Relaxed crystal structures

NbP5O15 (C2), relaxed in r2SCAN:
{"group": "C2", "cell": {"a": 11.232, "b": 9.371, "c": 6.735, "beta": 124.91}, "sites": [["Nb", "2a", 0, 0, 0], ["P", "2b", 0, 0.0895, 0.5], ["P", "4c", 0.2673, 0.2378, 0.6599], ["P", "4c", 0.1578, 0.3173, 0.1657], ["O", "2a", 0, 0.3823, 0], ["O", "4c", 0.0284, 0.0119, 0.3332], ["O", "4c", 0.1402, 0.1547, 0.1056], ["O", "4c", 0.1768, 0.3264, 0.4171], ["O", "4c", 0.2661, 0.3938, 0.1558], ["O", "4c", 0.1332, 0.1916, 0.674], ["O", "4c", 0.3483, 0.3556, 0.8534], ["O", "4c", 0.3532, 0.1212, 0.6639]]}

NbP5O15 (P1), relaxed in r2SCAN:
{"group": "P1", "cell": {"a": 7.175, "b": 7.44, "c": 6.667, "alpha": 116.6, "beta": 114.9, "gamma": 80.81}, "sites": [["Nb", "1a", 0, 0, 0], ["P", "1a", 0.9073, 0.0999, 0.5114], ["P", "1a", 0.0154, 0.5102, 0.6559], ["P", "1a", 0.4882, 0.9573, 0.3512], ["P", "1a", 0.8791, 0.4705, 0.1714], ["P", "1a", 0.5331, 0.19, 0.8624], ["O", "1a", 0.6596, 0.391, -0.0426], ["O", "1a", 0.0069, 0.0497, 0.3338], ["O", "1a", 0.9742, 0.9933, 0.6769], ["O", "1a", 1.0208, 0.2887, 0.1167], ["O", "1a", 0.7044, 0.0376, 0.9077], ["O", "1a", 0.8426, 0.4721, 0.3921], ["O", "1a", 0.4439, 0.1234, 0.5771], ["O", "1a", 0.9461, 0.6603, 0.2085], ["O", "1a", 0.375, 0.2139, 0.9524], ["O", "1a", 0.9392, 0.3331, 0.6856], ["O", "1a", 0.6684, 0.0683, 0.3569], ["O", "1a", 0.9541, 0.7076, 0.8281], ["O", "1a", 0.2955, -0.0271, 0.1381], ["O", "1a", 0.2259, 0.4977, 0.6764], ["O", "1a", 0.5426, 0.7618, 0.3525]]}

P2O5 (P321), relaxed in r2SCAN:
{"group": "P321", "cell": {"a": 4.666, "c": 4.74}, "sites": [["P", "2d", "1/3", "2/3", 0.1428], ["O", "2d", "1/3", "2/3", 0.446], ["O", "3e", 0.3937, 0, 0]]}

P2O5 (R3c), relaxed in r2SCAN:
{"group": "R3c", "cell": {"a": 11.108, "c": 13.609}, "sites": [["P", "6a", 0, 0, 0.1265], ["P", "18b", 0.1685, 0.089, 0.958], ["O", "6a", 0, 0, 0.2322], ["O", "18b", 0.3094, 0.1634, 0.9227], ["O", "18b", 0.1496, 0.0789, 0.0749], ["O", "18b", 0.0706, 0.1496, 0.9253]]}

NbP5O15 (C2), relaxed in r2SCAN:
{"group": "C2", "cell": {"a": 6.811, "b": 13.211, "c": 6.656, "beta": 82.32}, "sites": [["Nb", "2a", 0, 0, 0], ["P", "2b", 0, 0.0366, 0.5], ["P", "4c", 0.2786, 0.1615, 0.2452], ["P", "4c", 0.1016, 0.3604, 0.1673], ["O", "2a", 0, 0.3009, 0], ["O", "4c", 0.9667, 0.9784, 0.3132], ["O", "4c", 0.1744, 0.1074, 0.0798], ["O", "4c", 0.1871, 0.1063, 0.4519], ["O", "4c", 0.1652, 0.2673, 0.2913], ["O", "4c", 0.4916, 0.1713, 0.2212], ["O", "4c", 0.2935, 0.4017, 0.039], ["O", "4c", 0.9756, 0.4335, 0.2843]]}

NbP5O15 (C2), relaxed in r2SCAN:
{"group": "C2", "cell": {"a": 10.107, "b": 11.015, "c": 6.65, "beta": 51.84}, "sites": [["Nb", "2a", 0, 0, 0], ["P", "2b", 0, 0.0916, 0.5], ["P", "4c", 0.213, 0.2853, 0.1811], ["P", "4c", 0.3308, 0.2019, 0.6965], ["O", "2b", 0, 0.6258, 0.5], ["O", "4c", 0.0222, 0.0202, 0.2857], ["O", "4c", 0.1862, 0.11, 0.7995], ["O", "4c", 0.1581, 0.1765, 0.385], ["O", "4c", 0.0709, 0.3371, 0.2076], ["O", "4c", 0.3423, 0.2102, 0.9244], ["O", "4c", 0.3332, 0.3691, 0.1829], ["O", "4c", 0.3188, 0.3155, 0.5991]]}

NbP5O15 (P1), relaxed in r2SCAN:
{"group": "P1", "cell": {"a": 7.364, "b": 7.547, "c": 6.649, "alpha": 64.73, "beta": 65.54, "gamma": 94.54}, "sites": [["Nb", "1a", 0, 0, 0], ["P", "1a", 0.9134, 0.0971, 0.4962], ["P", "1a", 0.9383, 0.508, 0.1799], ["P", "1a", 0.5084, 0.0829, 0.8218], ["P", "1a", 0.1051, 0.5245, 0.7033], ["P", "1a", 0.461, 0.8469, 0.3126], ["O", "1a", 0.3506, 0.6027, 0.4981], ["O", "1a", 0.0011, 0.0475, 0.2829], ["O", "1a", 0.9646, 0.9985, 0.7102], ["O", "1a", 0.0373, 0.2887, 0.8145], ["O", "1a", 0.6992, 0.8835, 0.2148], ["O", "1a", 0.9937, 0.3382, 0.38], ["O", "1a", 0.6677, 0.0322, 0.6117], ["O", "1a", 0.7287, 0.434, 0.2268], ["O", "1a", 0.6096, 0.261, 0.8134], ["O", "1a", 0.1278, 0.5414, 0.9226], ["O", "1a", 0.4397, 0.8679, 0.0751], ["O", "1a", 0.0066, 0.7146, 0.1605], ["O", "1a", 0.3074, 0.0738, 0.8043], ["O", "1a", 0.9777, 0.6355, 0.6143], ["O", "1a", 0.3685, 0.9687, 0.4223]]}
